Relaxed structures: In0.4375Ga0.5625As0.375Sb0.625/In0.1875Al0.8125As0.9375Sb0.0625 on In0.625Al0.375As(001)

Each layer is strained to the substrate's lattice, and an alloy is one quasirandom cell.

Bulk In0.1875Al0.8125As0.9375Sb0.0625, strained in its (001) plane (13 Al, 15 As, 3 In and 1 Sb atoms), relaxed in r2SCAN+rVV10:
32
Lattice="8.3835 0 0 0 8.3835 0 0 0 11.2147" pbc="T T T"
In 0.057 0.033 0.621
Al 4.132 0.032 0.615
Al 4.211 4.162 0.698
Al 8.359 4.159 0.693
As 2.093 4.096 2.018
As 2.195 0.099 2.109
As 6.287 4.178 2.119
Sb 6.201 0 2.211
Al 2.114 2.122 3.523
In 2.112 6.265 3.531
Al 6.282 2.209 3.606
Al 6.281 6.165 3.62
As 0.009 2.114 4.915
As 4.191 2.125 4.935
As 4.272 6.265 5.048
As 8.31 6.271 5.027
Al 4.222 0.034 6.318
Al 8.352 0.031 6.314
Al 4.205 4.163 6.334
Al 8.366 4.161 6.333
As 2.094 0.096 7.623
As 2.103 4.092 7.598
As 6.287 0.011 7.734
As 6.273 4.179 7.71
Al 2.107 2.125 9.056
Al 6.272 2.111 9.084
In 2.11 6.259 9.059
Al 6.268 6.27 9.092
As 0.001 2.213 10.378
As 4.185 2.116 10.458
As 8.296 6.174 10.487
As 4.269 6.272 10.568

A superlattice of the two layers (19 Al, 29 As, 14 Ga, 15 In and 19 Sb atoms), relaxed in r2SCAN:
96
Lattice="8.3835 0 0 0 8.3835 0 0 0 35.7714" pbc="T T T"
Ga 0.095 0.02 0.724
Ga 0.073 4.18 0.694
In 4.114 0.02 0.792
Ga 4.117 4.176 0.763
Sb 6.308 4.16 2.153
Sb 6.423 0.03 2.294
As 1.974 8.369 2.34
Sb 2.066 4.206 2.374
Ga 2.032 1.98 3.792
In 6.366 6.23 3.945
Ga 2.031 6.405 3.854
In 6.368 2.156 4.014
Sb 4.043 2.047 5.429
Sb 4.085 6.353 5.453
Sb 0.184 2.139 5.639
Sb 0.131 6.238 5.663
In 4.04 4.187 7.142
In 4.147 0.025 7.29
Ga 0.202 4.174 7.256
In 0.036 0.014 7.393
Sb 6.369 4.103 8.672
As 6.243 0.1 8.84
As 2.06 4.19 8.841
As 2.135 8.377 8.947
Ga 2.15 2.116 10.227
Ga 2.143 6.257 10.228
Ga 6.228 2.045 10.31
In 6.237 6.342 10.318
As 4.148 2.155 11.651
As 4.051 6.216 11.73
Sb 0.042 2.056 11.805
Sb 0.136 6.325 11.888
Ga 4.115 4.168 13.071
In 4.043 0.013 13.224
Ga 0.032 4.17 13.327
Ga 0.194 0.022 13.467
Sb 6.189 4.211 14.646
Sb 2.158 4.156 14.826
Sb 6.338 8.361 14.772
As 2.091 0.009 15.024
Ga 2.136 2.058 16.412
In 6.231 2.133 16.436
Ga 2.129 6.3 16.371
In 6.23 6.246 16.505
Sb 0.084 2.226 18.006
Sb 0.121 6.155 18.035
Sb 4.088 2.103 18.142
Sb 4.04 6.277 18.166
In 0.092 0.013 19.609
Al 4.044 0.013 19.703
Al 0.032 4.174 19.759
Al 4.145 4.177 19.763
As 2.087 4.093 21.139
As 6.284 4.199 21.111
As 2.146 0.106 21.212
Sb 6.208 8.361 21.177
Al 2.097 2.117 22.61
Al 6.279 2.199 22.581
Al 6.279 6.171 22.634
In 2.096 6.275 22.612
As 4.208 2.122 23.946
As 8.359 2.114 23.941
As 4.282 6.267 24.069
As 8.285 6.27 24.064
Al 4.229 0.035 25.324
Al 8.338 0.033 25.33
Al 4.212 4.161 25.341
Al 8.351 4.159 25.353
As 2.095 0.097 26.613
As 2.102 4.092 26.594
As 6.281 0.01 26.736
As 6.267 4.181 26.717
Al 2.111 2.121 28.042
Al 6.27 2.109 28.065
In 2.114 6.263 28.053
Al 6.267 6.274 28.078
As 8.38 2.204 29.341
As 4.196 2.116 29.431
As 8.289 6.188 29.464
As 4.282 6.275 29.551
In 0.031 0.043 30.823
Al 4.146 0.039 30.797
Al 8.352 4.156 30.846
Al 4.232 4.159 30.877
As 2.088 4.091 32.125
As 2.202 0.106 32.255
As 6.312 4.166 32.306
Sb 6.187 0.012 32.438
Al 2.117 2.142 33.632
In 2.116 6.25 33.62
Al 6.297 2.223 33.835
Al 6.3 6.15 33.803
As 0.084 2.109 35.078
As 4.135 2.213 35.067
As 4.242 6.175 35.143
As 8.367 6.283 35.152
